Relaxed point defects in TcMo2Ge3Si3 (Pnma)

Each is one defect in a periodic cell, named by the atoms that it adds and removes. Nearby atoms may have rearranged, and its site needn't be the most stable one. Unless it was free, the lattice is the bulk crystal's, which may come from another functional.

One interstitial H atom (Ge24HMo16Si24Tc8), relaxed in r2SCAN with the lattice free:
73
Lattice="6.2023 0 8.3552 6.3005 0 -8.4284 -6.2514 10.1266 0.0366" pbc="T T T"
Tc 4.82 2.531 -7.061
Mo 1.638 5.925 -5.607
Mo 1.638 9.262 -5.607
H 2.363 7.593 -5.522
Ge 5.858 0.856 -5.315
Ge 5.863 4.202 -5.315
Ge -0.408 7.593 -5.276
Si 3.954 2.532 -4.63
Si 3.988 5.905 -4.546
Si -2.282 9.273 -4.519
Si 8.592 0.852 -3.907
Si 2.341 4.207 -3.87
Si 2.396 7.593 -3.657
Ge 6.702 2.53 -3.156
Ge 0.449 5.912 -3.112
Ge 0.449 9.275 -3.112
Tc 4.758 7.593 -2.891
Mo 4.69 0.854 -2.827
Mo 4.688 4.205 -2.821
Tc -1.511 7.593 -2.844
Mo 1.54 0.851 -1.408
Mo 7.793 0.851 -1.445
Mo 1.541 4.209 -1.408
Mo 7.792 4.209 -1.445
Tc 1.417 7.593 -1.345
Ge 3.563 2.532 -1.104
Ge 9.814 2.528 -1.141
Ge -2.714 5.935 -1.132
Ge 3.529 5.959 -1.141
Ge 3.529 9.228 -1.141
Ge -2.714 9.251 -1.132
Si 5.441 0.843 -0.375
Si 11.69 0.843 -0.41
Si 5.438 4.217 -0.374
Si -0.833 7.593 -0.374
Si 5.419 7.593 -0.419
Si -0.81 4.217 -0.338
Si 7.066 2.529 0.346
Si 0.792 5.896 0.346
Si 7.042 5.9 0.302
Si 0.792 9.29 0.346
Si 0.814 2.531 0.383
Si -5.461 9.287 0.375
Ge 8.962 4.181 1.046
Ge -3.526 7.593 0.955
Ge 2.71 0.879 1.082
Ge 8.96 0.871 1.05
Ge 2.708 4.189 1.087
Ge 2.676 7.593 1.058
Tc 4.771 2.529 1.331
Mo -1.553 5.909 1.41
Mo 4.707 5.914 1.374
Mo -1.553 9.277 1.41
Mo 4.707 9.273 1.374
Tc 1.556 2.53 2.833
Tc 7.808 2.529 2.796
Mo 1.572 5.91 2.786
Mo 1.572 9.276 2.786
Ge 5.814 0.858 3.076
Ge 5.809 4.204 3.077
Ge -0.433 7.593 3.105
Si 3.905 2.528 3.762
Si 3.92 5.914 3.836
Si -2.312 9.282 3.883
Si 8.545 0.854 4.484
Si 2.293 4.206 4.521
Si 2.316 7.593 4.604
Ge 6.653 2.53 5.236
Ge 0.409 5.904 5.266
Ge 0.409 9.282 5.266
Mo 4.639 0.854 5.571
Mo 4.641 4.206 5.565
Tc 1.392 7.593 7.016
